Relaxed structures: amorphous SiO2/HfO2 with an oxide layer of 75% Ce and 25% Zr

Each slab has the added oxide between SiO2 below and HfO2 above. Learned potentials melted, quenched and relaxed it. DFT then relaxed only its middle, for up to 12 steps.

A slab (Ce6Hf24O112Si24Zr2), relaxed in r2SCAN:
168
Lattice="10.5 0 0 0 10.5 0 0 0 30" pbc="T T F"
O 8.064 9.692 5.418
O 6.904 7.275 5.66
O 8.141 2.042 5.86
O 1.685 6.778 5.929
O 9.667 7.594 5.934
O 1.143 9.414 5.923
O 4.306 6.373 6.056
Si 8.178 8.204 6.124
O 1.596 1.596 6.237
O 2.412 4.269 6.298
Si 8.206 0.493 6.413
Si 0.683 7.931 6.457
O 10.346 3.455 6.612
Si 2.838 5.842 6.583
Si 5.647 7.048 6.712
Si 0.858 0.258 6.805
O 9.749 0.4 6.928
Si 1.409 3.101 6.87
Si 8.802 3.103 6.936
O 8.108 4.556 7.111
O 5.395 8.51 7.441
O 6.993 0.261 7.508
O 7.948 8.412 7.744
O 6.148 6.028 7.86
O 0.767 7.976 8.088
O 2.857 6.079 8.177
Si 6.639 9.309 8.177
O 8.52 2.298 8.333
O 1.36 10.481 8.328
Si 7.375 5.182 8.428
O 1.627 2.932 8.457
O 8.598 6.136 9.108
Si 0.899 9.18 9.178
O 6.852 3.969 9.362
Si 7.664 2.619 9.655
O 9.733 8.871 9.691
O 6.463 9.404 9.734
Si 3.384 5.82 9.791
O 6.587 1.508 10.029
Si 2.154 2.985 9.995
O 3.2 4.227 10.058
Si 9.028 7.41 10.089
O 4.891 6.333 10.318
O 2.927 1.655 10.485
O 1.72 8.886 10.491
O 8.758 2.96 10.749
Si 6.32 0.116 10.798
O 2.325 6.466 10.845
O 0.87 3.087 11.01
O 7.606 7.412 10.974
O 10.273 6.983 11.208
O 4.791 10.497 11.234
Si 1.347 7.594 11.441
Si 6.008 6.822 11.491
Si 10.005 2.488 11.634
Si 3.588 0.918 11.769
O 9.93 0.855 11.763
O 7.391 10.495 11.965
O 5.437 8.025 12.394
O 6.57 5.662 12.484
O 2.551 0.001 12.566
Si 8.85 0.015 12.695
O 4.265 1.96 12.786
O 1.614 8.098 12.953
O 9.112 8.982 13.033
O 9.58 3.163 13.058
O 6.804 2.568 13.167
Ce 8.627 6.895 13.268
Si 1.887 9.576 13.727
Si 5.421 2.017 13.923
Si 8.282 2.585 13.886
O 8.639 0.971 14.034
O 0.562 10.236 14.274
Ce 5.103 8.53 14.563
O 5.754 0.602 14.675
Ce 5.868 5.083 14.806
O 7.039 7.093 14.807
O 4.934 3.212 14.882
O 9.628 6.545 14.889
O 4.41 6.68 14.882
O 2.931 9.481 14.997
O 8.064 3.575 15.116
Ce 9.918 10.295 16.148
O 7.905 9.232 16.178
Hf 6.691 0.292 16.603
O 8.525 1.389 16.662
O 5.032 9.381 16.706
O 6.734 5.103 16.757
Ce 8.525 6.907 16.8
O 1.03 0.958 17.123
O 10.324 8.389 17.08
Hf 2.942 10.487 17.112
O 6.245 2.15 17.158
Hf 7.949 3.375 17.193
O 3.798 1.6 17.273
O 9.419 4.987 17.284
O 6.808 10.426 18.686
O 9.302 3.011 18.772
O 4.149 6.731 18.846
O 1.833 9.847 18.797
Hf 5.157 1.832 18.93
O 4.206 3.597 18.922
O 6.812 6.795 18.865
O 9.366 6.903 18.942
O 9.603 10.348 18.852
O 4.207 10.406 18.945
O 1.347 3.384 18.976
O 6.808 3.601 19.01
O 1.362 6.717 18.963
Ce 5.374 8.551 19.017
Hf 0.222 1.575 19.091
Zr 0.069 5.063 19.098
Zr 0.159 8.525 19.204
Hf 5.394 5.177 19.353
Hf 8.06 10.38 20.406
Hf 8.063 3.208 20.544
Hf 2.763 3.439 20.456
Hf 2.736 6.813 20.461
Hf 8.036 6.864 20.519
Hf 2.844 10.306 20.527
O 3.838 1.688 20.592
O 9.142 5.001 20.556
O 9.216 1.532 20.727
O 3.9 8.544 20.688
O 9.159 8.637 20.685
O 1.345 1.422 20.781
O 6.617 1.601 20.798
O 3.924 5.144 20.816
O 1.364 5.083 20.933
O 1.372 8.567 20.942
O 6.669 8.615 20.869
O 6.608 5.207 20.979
O 2.496 3.342 22.583
O 7.751 3.339 22.591
O 2.5 6.838 22.583
O 7.751 6.832 22.588
O 2.496 10.335 22.582
O 7.745 10.341 22.59
O 5.221 3.338 22.777
O 10.472 3.342 22.788
O 5.224 6.838 22.785
O 10.472 6.842 22.78
O 5.22 10.341 22.785
O 10.466 10.338 22.775
Hf 1.081 1.588 23.063
Hf 6.336 1.59 23.074
Hf 1.087 5.092 23.069
Hf 6.338 5.087 23.071
Hf 1.085 8.592 23.065
Hf 6.334 8.589 23.071
Hf 3.748 3.338 24.167
Hf 8.999 3.339 24.178
Hf 3.748 6.837 24.171
Hf 9.001 6.838 24.173
Hf 3.745 10.338 24.17
Hf 8.999 10.337 24.172
O 2.449 1.588 24.536
O 2.45 5.093 24.546
O 7.702 5.088 24.549
O 2.453 8.59 24.54
O 7.705 8.588 24.541
O 4.89 1.593 24.595
O 7.702 1.592 24.55
O 10.144 1.584 24.591
O 4.892 5.084 24.59
O 10.146 5.093 24.596
O 4.894 8.588 24.596
O 10.147 8.591 24.593

A slab (Ce6Hf24O112Si24Zr2), relaxed in r2SCAN:
168
Lattice="10.5 0 0 0 10.5 0 0 0 30" pbc="T T F"
O 3.106 8.949 5.441
O 0.48 10.253 5.47
O 5.95 8.423 5.593
O 4.925 0.256 5.922
O 8.492 9.428 6.029
Si 4.584 9.181 6.119
O 8.967 1.576 6.171
Si 1.683 9.349 6.165
Si 9.61 0.079 6.349
O 7.892 6.78 6.268
Si 7.364 8.308 6.437
O 0.907 7.991 6.558
O 6.48 2.259 6.685
O 8.209 4.13 6.861
O 10.202 5.732 6.98
Si 5.309 1.259 7.126
Si 8.014 2.541 7.093
Si 8.597 5.654 7.211
O 3.987 2.076 7.495
O 2.145 10.183 7.476
Si 0.682 6.831 7.636
O 4.511 8.769 7.713
O 10.131 0.107 7.906
O 2.105 6.207 8.008
O 7.072 8.589 8.02
O 5.833 0.377 8.389
Si 1.116 0.447 8.47
O 1.533 2.036 8.455
O 8.243 2.182 8.665
Si 3.064 2.583 8.693
Si 5.747 9.278 8.659
O 3.358 4.165 8.76
O 8.265 6.064 8.761
O 0.012 7.313 9.041
Si 2.675 5.5 9.328
Si 9.192 6.866 9.836
O 1.284 10.252 9.881
O 3.855 6.254 10.13
Si 8.136 1.897 10.227
O 3.431 1.986 10.2
O 1.418 5.162 10.342
O 5.545 9.238 10.262
O 8.565 8.294 10.386
O 8.789 0.422 10.464
O 6.59 1.729 10.708
O 6.339 6.724 11.023
O 8.914 2.973 11.118
O 9.296 6.144 11.268
Si 8.934 9.593 11.314
Si 4.878 6.156 11.376
Si 1.37 10.054 11.458
Si 2.931 2.149 11.761
O 2.458 8.891 11.753
Ce 5.77 0.228 11.854
O 5.173 4.636 11.917
O 10.422 9.498 11.944
Si 1.388 4.902 11.971
O 1.808 0.991 12.069
O 2.421 3.637 12.077
Zr 7.722 7.024 12.312
O 7.741 9.355 12.416
O 4.266 7.125 12.535
O 1.836 6.343 12.582
O 4.197 1.777 12.706
Si 2.753 7.659 12.772
O 0.187 4.466 12.991
Hf 8.993 3.249 13.083
Si 6.168 4.126 13.116
O 7.555 5.007 13.065
O 6.857 2.639 13.256
O 9.563 1.373 13.471
O 6.704 7.383 14.01
O 5.748 0.139 14.071
O 2.599 8.329 14.223
O 5.279 4.146 14.483
O 9.399 9.301 14.611
Si 9.657 0.395 14.772
Zr 4.984 1.914 14.8
O 2.015 3.276 15.076
O 9.353 3.726 15.132
Ce 7.25 9.125 15.122
Hf 0.706 4.67 15.483
O 8.295 0.733 15.64
O 1.902 6.258 15.57
O 0.424 0.808 15.693
Si 2.654 7.663 15.714
O 3.585 1.014 15.987
Ce 5.607 5.818 16.148
O 4.247 7.614 16.145
O 6.149 2.111 16.322
O 7.691 7.109 16.391
Hf 1.803 1.886 16.485
Ce 8.137 2.675 16.695
O 2.157 8.749 16.834
O 3.966 4.806 16.97
O 10.122 6.049 16.982
O 7.074 4.598 17.124
O 6.29 9.391 17.085
O 0.784 3.613 17.289
Si 8.889 7.022 17.439
Ce 3.839 9.771 17.664
O 8.91 8.485 18.23
O 2.188 0.979 18.328
O 8.468 1.079 18.479
O 8.808 3.62 18.731
O 5.476 6.211 18.735
Hf 7.311 9.969 18.747
O 5.378 0.231 18.881
Hf 0.047 4.786 18.884
Hf 3.74 4.851 18.924
O 1.871 5.851 18.89
O 8.692 6.157 18.895
O 5.41 3.644 18.961
Hf 7.088 4.697 19.268
O 3.621 8.331 19.657
O 3.109 3.213 19.876
O 0.322 3.165 20.06
Hf 1.8 1.687 20.226
Ce 5.291 1.937 20.239
O 0.311 8.423 20.248
O 7.095 8.479 20.152
Hf 8.934 2.031 20.257
Hf 1.922 7.295 20.312
Hf 5.373 7.366 20.361
Hf 9.062 7.551 20.382
O 7.256 3.211 20.63
O 7.276 0.608 20.711
O 0.003 5.937 20.728
O 0.034 0.748 20.797
O 3.512 0.699 20.849
O 3.717 5.995 20.791
O 7.007 5.998 20.851
O 1.857 1.867 22.432
O 5.358 1.867 22.436
O 8.858 1.868 22.435
O 1.859 7.119 22.441
O 5.358 7.115 22.439
O 8.862 7.119 22.438
O 1.862 4.591 22.631
O 5.361 4.588 22.632
O 8.861 4.592 22.636
O 1.861 9.84 22.634
O 5.362 9.838 22.63
O 8.86 9.84 22.632
Hf 0.11 0.454 22.917
Hf 3.612 0.453 22.916
Hf 7.112 0.454 22.919
Hf 0.111 5.707 22.923
Hf 3.611 5.705 22.921
Hf 7.111 5.703 22.92
Hf 1.861 3.116 24.018
Hf 5.36 3.116 24.022
Hf 8.861 3.116 24.021
Hf 1.86 8.369 24.026
Hf 5.36 8.367 24.022
Hf 8.86 8.368 24.023
O 0.11 1.821 24.388
O 3.61 1.821 24.386
O 7.111 1.82 24.393
O 0.113 4.262 24.445
O 3.61 4.262 24.446
O 7.109 4.262 24.447
O 0.109 7.073 24.397
O 3.612 7.071 24.394
O 7.111 7.072 24.392
O 0.11 9.515 24.445
O 3.612 9.513 24.446
O 7.109 9.513 24.447

A slab (Ce6Hf24O112Si24Zr2), relaxed in r2SCAN:
168
Lattice="10.5 0 0 0 10.5 0 0 0 30" pbc="T T F"
O 5.563 3.87 5.439
O 8.309 4.967 5.453
O 2.836 3.386 5.673
O 0.028 6.51 5.713
O 0.514 9.245 5.828
O 0.252 3.848 5.936
O 1.137 1.319 6.131
Si 7.028 4.199 6.141
Si 9.777 5.136 6.175
O 6.629 0.207 6.333
O 7.637 2.713 6.349
Si 4.324 3.213 6.315
O 9.182 0.542 6.352
O 4.456 1.588 6.444
Si 1.472 2.885 6.41
Si 0.607 7.782 6.543
O 4.326 9.26 6.492
Si 0.201 0.11 6.664
Si 7.81 1.194 6.849
Si 5.103 0.162 6.885
O 2.194 7.564 6.861
O 6.644 5.121 7.436
Si 3.623 8.075 7.432
O 4.559 6.758 7.645
O 4.365 4.037 7.738
O 9.522 5.233 7.762
O 10.154 7.907 7.866
O 1.792 2.909 8.001
Si 5.218 5.362 8.204
O 0.399 10.289 8.285
O 5.194 0.178 8.493
O 7.838 1.337 8.451
O 3.38 8.829 8.857
Si 10.381 8.952 9.098
Si 8.952 5.176 9.268
Si 1.418 2.239 9.392
O 10.341 1.99 9.457
O 2.675 1.164 9.61
Si 8.712 2.098 9.595
O 8.399 3.676 9.6
O 7.824 6.269 9.552
Si 4.722 9.568 9.578
O 5.037 5.314 9.807
O 9.051 9.493 9.926
O 5.705 8.387 9.984
O 10.201 5.533 10.289
O 0.617 8.076 10.256
O 1.903 3.008 10.797
O 4.813 0.164 10.906
O 8.311 1.311 10.941
Si 3.223 1.882 10.994
Si 10.385 6.908 11.167
O 4.346 3.052 11.281
Si 4.851 4.648 11.305
Ce 6.896 7.074 11.307
Si 8.636 10.257 11.318
O 9.046 7.403 11.904
O 7.173 9.693 11.921
O 6.253 4.97 11.961
O 3.61 5.589 12.032
O 3.065 8.502 11.986
O 2.71 0.878 12.185
Si 5.796 0.07 12.269
O 0.874 6.453 12.382
O 9.831 10.268 12.423
O 10.331 2.828 12.695
Si 3.774 7.153 12.75
O 5.341 7.432 12.759
Si 3.104 9.908 12.841
O 6.315 1.426 12.934
Ce 1.4 4.279 12.869
O 4.662 10.044 13.364
Zr 0.127 1.192 13.678
O 2.004 9.853 14.054
O 3.019 7.218 14.173
O 1.813 2.456 14.287
Ce 0.81 7.647 14.378
O 1.625 5.151 14.662
O 5.816 3.803 14.83
O 9.062 1.443 14.866
Ce 6.779 2.075 14.957
O 7.367 6.508 15.709
O 10.225 6.5 15.732
O 9.422 9.067 15.826
Si 1.956 2.117 15.872
O 0.901 0.815 15.976
O 3.391 1.465 16.218
Ce 3.067 9.782 16.318
Hf 6.3 5.04 16.39
O 1.709 8.125 16.359
O 5.198 9.549 16.404
O 7.414 0.439 16.698
Zr 9.509 0.415 16.724
O 4.399 5.567 16.684
O 1.409 3.266 16.846
O 7.404 3.261 16.756
Ce 2.389 5.696 16.756
Hf 8.733 7.451 16.75
Si 6.406 9.886 17.392
O 7.169 8.531 17.919
O 9.634 1.962 18.195
O 7.045 5.281 18.286
O 9.806 7.206 18.477
O 2.417 9.873 18.477
O 9.95 9.873 18.47
O 2.462 7.043 18.624
Hf 8.011 3.331 18.726
O 2.44 4.499 18.657
O 9.719 4.52 18.75
O 5.971 10.498 18.839
Hf 0.814 3.287 18.889
Hf 0.936 8.37 19.023
O 6.095 3.199 19.447
O 5.091 7.046 19.777
O 1.002 1.623 19.995
Hf 6.369 8.527 19.979
Hf 9.61 0.517 20.122
O 8.004 1.748 20.116
O 3.982 1.828 20.12
Hf 6.121 5.352 20.136
Hf 2.737 0.37 20.217
Hf 2.576 5.748 20.22
Hf 9.482 6.011 20.208
Hf 5.893 1.394 20.325
O 7.676 7.005 20.347
O 0.795 7.014 20.527
O 0.933 4.455 20.673
O 8.017 4.483 20.689
O 0.877 9.666 20.668
O 4.506 9.72 20.728
O 7.964 9.706 20.702
O 4.283 4.702 20.754
O 2.638 0.465 22.321
O 6.143 0.463 22.32
O 9.642 0.467 22.321
O 2.647 5.715 22.334
O 6.146 5.714 22.334
O 9.649 5.72 22.34
O 2.642 3.189 22.525
O 6.145 3.188 22.523
O 9.645 3.192 22.529
O 2.647 8.436 22.518
O 6.145 8.434 22.518
O 9.646 8.438 22.526
Hf 0.895 4.306 22.822
Hf 4.395 4.303 22.814
Hf 7.895 4.306 22.819
Hf 0.897 9.554 22.802
Hf 4.396 9.552 22.8
Hf 7.894 9.551 22.804
Hf 2.642 1.714 23.909
Hf 6.143 1.714 23.907
Hf 9.642 1.714 23.91
Hf 2.648 6.969 23.916
Hf 6.146 6.967 23.917
Hf 9.648 6.97 23.922
O 0.89 0.419 24.277
O 4.393 0.42 24.272
O 7.892 0.419 24.277
O 0.893 2.86 24.343
O 4.393 2.861 24.338
O 7.892 2.861 24.341
O 0.903 5.673 24.297
O 4.398 5.672 24.289
O 7.896 5.672 24.294
O 0.9 8.117 24.336
O 4.396 8.117 24.337
O 7.894 8.115 24.338

A slab (Ce6Hf24O112Si24Zr2), relaxed in r2SCAN:
168
Lattice="10.5 0 0 0 10.5 0 0 0 29" pbc="T T F"
O 8.124 0.929 5.033
O 9.106 3.44 5.234
O 7.974 6.078 5.177
O 5.513 0.102 5.346
O 0.269 1.223 5.305
O 7.489 8.835 5.25
Si 9.298 1.867 5.671
Si 7.098 10.354 5.695
O 2.879 0.58 5.845
O 4.642 2.486 5.938
Si 7.268 7.373 5.931
Si 8.251 4.642 5.956
O 5.643 7.14 5.97
O 1.047 9.253 6.11
Si 1.318 0.357 6.226
Si 4.408 0.924 6.23
O 6.774 4.021 6.155
O 4.247 4.987 6.192
O 2.831 7.26 6.289
Si 5.257 3.793 6.624
Si 4.265 6.544 6.612
Si 1.547 7.996 7.016
O 7.22 0.104 7.307
O 9.171 1.807 7.291
O 9.016 5.047 7.345
O 0.276 7.023 7.299
O 8.074 7.434 7.364
O 4.71 0.629 7.82
O 1.049 0.831 7.763
Si 9.333 6.546 7.919
O 5.75 8.758 8.123
O 5.366 3.629 8.237
O 4.401 6.579 8.235
Si 10.263 1.562 8.444
O 2.059 8.61 8.424
Si 6.03 10.327 8.36
O 2.837 3.448 8.797
O 0.282 3.018 8.918
Si 5.145 7.654 9.187
Si 4.311 3.379 9.425
O 9.334 6.864 9.491
O 9.679 0.774 9.694
Si 1.492 3.692 9.654
O 1.237 5.295 9.743
O 6.384 0.139 9.89
Si 2.437 8.742 9.996
O 3.98 8.284 10.126
O 4.616 2.033 10.233
O 6.226 7.055 10.223
O 4.216 4.482 10.693
O 1.42 7.745 10.804
O 2.393 10.108 10.905
Si 5.647 1.077 11.033
Si 1.149 6.198 11.062
O 1.934 3.228 11.183
Ce 8.215 7.691 11.185
O 9.653 3.359 11.349
O 7.901 5.31 11.508
Ce 8.934 1.274 11.649
O 6.817 1.878 11.752
O 8.688 9.506 11.812
Si 3.052 4.146 11.915
O 10.276 6.049 11.904
O 4.792 0.11 11.995
Si 9.288 4.692 12.13
O 2.319 5.642 12.125
Ce 5.884 5.376 12.245
Si 3.257 10.184 12.332
O 3.259 8.665 12.951
O 6.809 7.312 13.102
O 3.851 3.694 13.185
O 2.698 0.648 13.484
O 9.541 1.654 13.616
O 9.251 4.562 13.711
O 6.462 4.246 13.811
O 4.524 6.174 13.863
Ce 2.619 7.154 14.24
Zr 5.878 7.474 14.905
Si 9.696 1.307 15.171
O 0.541 0.496 15.45
Ce 4.819 4.136 15.396
O 8.452 0.305 15.54
Zr 2.435 0.93 15.483
O 2.412 5.34 15.504
Ce 8.334 4.538 15.601
O 3.95 7.823 15.695
O 6.462 5.897 15.832
O 3.336 2.665 16.113
O 9.748 2.663 16.091
O 10.266 5.501 16.104
O 7.063 8.638 16.086
O 6.604 3.178 16.24
O 9.807 8.473 16.165
Si 8.502 9.384 16.28
O 3.162 10.037 16.501
Si 1.254 5.465 16.635
O 1.509 6.846 17.5
O 1.438 4.309 17.817
O 1.458 1.702 17.904
O 4.743 4.308 17.876
Hf 3.39 8.469 17.867
O 8.444 9.558 17.937
O 8.457 4.232 17.959
O 4.968 7.041 17.991
O 5.162 9.51 18.038
O 8.411 1.724 18.121
O 4.974 1.758 18.093
O 8.409 6.997 18.082
Hf 10.243 8.096 18.183
O 1.417 9.262 18.156
Hf 3.239 2.798 18.27
Hf 6.702 2.829 18.317
Hf 10.155 2.767 18.255
Hf 6.674 8.076 18.387
Hf 1.479 0.224 19.512
Hf 8.452 5.539 19.512
Hf 4.866 5.589 19.468
Hf 4.962 0.298 19.556
Hf 8.451 0.293 19.593
Hf 1.53 5.531 19.594
O 10.324 6.593 19.612
O 3.116 6.677 19.613
O 10.247 1.348 19.739
O 3.17 1.386 19.762
O 6.655 6.6 19.811
O 6.705 1.369 19.858
O 3.14 4.088 19.935
O 6.669 4.109 19.905
O 10.22 4.053 19.91
O 10.093 9.302 19.935
O 3.291 9.376 19.858
O 6.798 9.319 19.997
O 1.455 5.207 21.632
O 4.952 5.215 21.63
O 8.451 5.216 21.633
O 1.452 10.457 21.629
O 4.951 10.464 21.625
O 8.452 10.464 21.627
O 1.454 2.681 21.823
O 4.953 2.689 21.826
O 8.456 2.69 21.82
O 1.452 7.93 21.814
O 4.953 7.937 21.828
O 8.451 7.938 21.826
Hf 3.202 3.802 22.115
Hf 6.704 3.806 22.111
Hf 10.206 3.804 22.114
Hf 3.201 9.051 22.107
Hf 6.702 9.054 22.113
Hf 10.203 9.053 22.108
Hf 1.452 1.213 23.214
Hf 4.951 1.216 23.211
Hf 8.453 1.22 23.21
Hf 1.452 6.468 23.212
Hf 4.952 6.466 23.216
Hf 8.452 6.469 23.217
O 3.2 2.363 23.643
O 6.705 2.366 23.635
O 10.203 2.365 23.64
O 3.205 5.173 23.587
O 6.7 5.175 23.585
O 10.203 5.175 23.585
O 3.197 7.615 23.638
O 6.703 7.617 23.644
O 10.206 7.618 23.637
O 3.201 10.421 23.579
O 6.699 10.426 23.582
O 10.201 10.423 23.581

A slab (Ce6Hf24O112Si24Zr2), relaxed in r2SCAN:
168
Lattice="10.5 0 0 0 10.5 0 0 0 29" pbc="T T F"
O 7.371 4.934 5.042
O 4.651 5.591 5.013
O 2.756 3.813 5.25
O 6.246 7.569 5.228
O 1.428 1.684 5.289
O 9.384 2.866 5.283
Si 6.162 5.963 5.531
O 9.777 0.232 5.553
O 4.251 1.66 5.715
Si 3.29 5.213 5.832
O 2.093 6.323 5.844
Si 10.389 1.69 5.857
Si 2.782 2.344 5.938
O 6.855 2.518 5.893
Si 8.045 3.649 5.87
O 6.211 10.37 5.854
O 8.3 8.687 6.002
O 0.492 8.458 6.191
Si 6.706 8.83 6.174
Si 5.757 1.38 6.329
Si 9.676 9.382 6.437
Si 1.117 7.121 6.883
O 6.214 5.723 7.136
O 8.59 4.231 7.31
O 3.717 4.89 7.362
O 10.267 6.33 7.369
O 10.495 1.789 7.489
O 2.528 2.356 7.556
O 6.161 8.542 7.671
O 5.701 1.542 7.941
O 9.468 9.701 8.008
Si 9.78 4.975 8.135
O 0.676 4.146 8.174
Si 5.046 5.304 8.168
O 2.06 7.514 8.154
Si 1.121 2.605 8.33
O 4.787 6.656 9.021
Si 10.316 0.264 9.09
O 5.426 4.001 9.077
Si 5.637 8.062 9.136
Si 5.712 2.414 9.3
O 1.068 9.757 9.342
O 0.782 1.677 9.607
Si 1.514 8.211 9.559
O 4.686 9.299 9.619
O 9.331 5.198 9.681
O 0.199 7.339 9.916
O 9.056 0.469 10.072
O 7.16 2.355 10.065
O 4.629 1.585 10.194
O 6.787 7.688 10.223
Si 4.922 0.026 10.677
Si 10.134 6.114 10.761
O 6.533 -0.001 10.883
Si 7.765 1.053 10.855
O 2.358 8.278 10.92
O 3.345 4.14 11.404
O 0.853 5.306 11.538
O 9.245 6.729 11.957
O 3.994 10.29 11.962
Si 1.91 4.183 12.12
Hf 7.146 7.122 12.072
O 8.258 1.225 12.373
O 7.243 4.862 12.396
O 1.216 2.816 12.546
Zr 2.217 9.474 12.537
O 5.249 6.485 12.582
Ce 4.978 4.526 12.812
O 0.358 10.27 12.828
O 7.459 8.82 12.927
Zr 8.905 10.096 13.4
O 2.374 4.912 13.573
O 1.825 7.874 13.686
O 4.92 2.248 13.894
O 9.598 4.595 13.852
Si 8.004 4.806 13.852
Ce 0.358 6.508 13.985
O 2.634 0.563 14.056
O 7.761 6.419 14.274
Si 4.176 0.889 14.434
Ce 0.67 1.822 14.405
O 5.064 10.022 14.533
O 9.475 8.34 14.657
O 6.985 3.974 14.793
O 9.102 0.787 14.973
Si 2.651 4.55 15.18
O 4.265 4.603 15.304
Si 8.452 7.364 15.456
O 2.178 3.071 15.601
O 1.524 5.553 15.804
Hf 5.652 2.934 15.891
O 4.265 1.299 16.07
O 9.801 3.286 16.239
O 9.475 6.34 16.208
O 0.672 1.05 16.415
O 7.284 7.973 16.375
Ce 5.459 9.461 16.544
O 7.091 1.706 16.596
Hf 9.234 1.475 16.942
O 4.115 8.124 17.188
Hf 10.487 4.811 17.272
Ce 2.55 1.82 17.757
O 5.386 3.171 17.883
O 8.273 10.496 18.144
O 1.993 0.028 18.334
O 5.174 0.235 18.389
O 8.779 4.975 18.395
O 1.712 5.412 18.383
O 0.86 3.097 18.473
O 5.073 5.838 18.454
Ce 7.3 6.713 18.491
Hf 3.136 6.945 18.625
Hf 6.727 1.632 18.709
O 8.649 2.393 18.796
O 1.448 7.959 18.791
O 8.971 7.781 19.104
O 6.511 8.483 19.4
O 3.345 3.082 19.55
Hf 5.011 4.306 19.713
Hf 8.52 9.519 19.842
Hf 1.703 4.222 20.005
O 3.605 8.288 20.025
Hf 1.728 9.469 19.971
O 6.572 3.038 20.14
Hf 8.487 3.953 20.119
Hf 5.017 9.673 20.123
O 6.86 0.323 20.428
O 3.316 5.539 20.39
O 6.978 5.459 20.358
O 10.345 10.243 20.379
O 3.341 0.281 20.501
O 10.32 4.752 20.546
O 5.093 1.997 22.049
O 8.602 2 22.047
O 8.6 7.251 22.048
O 1.598 1.998 22.055
O 1.599 7.247 22.051
O 5.096 7.248 22.051
O 1.597 4.725 22.244
O 5.094 4.726 22.24
O 8.596 4.728 22.241
O 1.599 9.973 22.242
O 5.095 9.976 22.247
O 8.599 9.98 22.243
Hf 3.346 0.594 22.54
Hf 6.847 0.593 22.534
Hf 10.35 0.596 22.535
Hf 3.345 5.846 22.536
Hf 6.845 5.845 22.534
Hf 10.346 5.845 22.534
Hf 1.596 3.26 23.636
Hf 5.095 3.259 23.63
Hf 8.596 3.259 23.629
Hf 1.597 8.509 23.634
Hf 5.096 8.509 23.635
Hf 8.598 8.512 23.631
O 3.348 1.971 24.009
O 6.848 1.97 24
O 10.347 1.97 24.006
O 3.346 7.22 24.006
O 6.848 7.22 24.003
O 10.347 7.222 24.003
O 3.346 4.412 24.062
O 6.843 4.409 24.056
O 10.344 4.411 24.06
O 3.345 9.661 24.067
O 6.847 9.661 24.059
O 10.347 9.663 24.06
